Relaxed crystal structures

CoNbO4 (C2/m), relaxed in PBE:
{"group": "C2/m", "cell": {"a": 12.208, "b": 3.819, "c": 6.499, "beta": 107.83}, "sites": [["Co", "4i", 0.2037, 0, 0.3262], ["Nb", "4i", 0.1044, 0, 0.737], ["O", "4i", 0.0565, 0, 0.3612], ["O", "4i", 0.1432, 0, 0.0264], ["O", "4i", 0.2618, 0, 0.6361], ["O", "4i", 0.3577, 0, 0.3003]]}

MgNb2O4 (Pnnm), relaxed in PBE:
{"group": "Pnnm", "cell": {"a": 10.71, "b": 5.06, "c": 2.943}, "sites": [["Mg", "2a", 0, 0, 0], ["Nb", "4g", 0.2428, 0.6454, 0], ["O", "4g", 0.1336, 0.2968, 0], ["O", "4g", 0.3794, 0.3328, 0]]}

CaNb2O4 (Pnnm), relaxed in PBE:
{"group": "Pnnm", "cell": {"a": 11.739, "b": 5.056, "c": 3.009}, "sites": [["Ca", "2a", 0, 0, 0], ["Nb", "4g", 0.2466, 0.6572, 0], ["O", "4g", 0.1431, 0.3171, 0], ["O", "4g", 0.3651, 0.3309, 0]]}

YNb3O6 (P6322), relaxed in PBE:
{"group": "P6_322", "cell": {"a": 5.081, "c": 11.576}, "sites": [["Y", "2c", "1/3", "2/3", 0.25], ["Nb", "6g", 0.3313, 0, 0], ["O", "12i", 0.6598, 0.9941, 0.1132]]}

SrNb2O4 (Pmc21), relaxed in PBE:
{"group": "Pmc2_1", "cell": {"a": 6.302, "b": 5.9, "c": 5.145}, "sites": [["Sr", "2b", 0.5, 0.1978, 0], ["Nb", "2a", 0, 0.1271, 0.645], ["Nb", "2a", 0, 0.6254, 0.6468], ["O", "4c", 0.2115, 0.119, 0.3153], ["O", "4c", 0.2029, 0.6196, 0.3104]]}

Mg3Nb6O11 (P-3m1), relaxed in PBE:
{"group": "P-3m1", "cell": {"a": 6.082, "c": 7.525}, "sites": [["Mg", "1b", 0, 0, 0.5], ["Mg", "2d", "1/3", "2/3", 0.5771], ["Nb", "6i", 0.1546, 0.8454, 0.1525], ["O", "3e", 0.5, 0, 0], ["O", "6i", 0.8443, 0.1557, 0.3252], ["O", "2d", "1/3", "2/3", 0.3129]]}
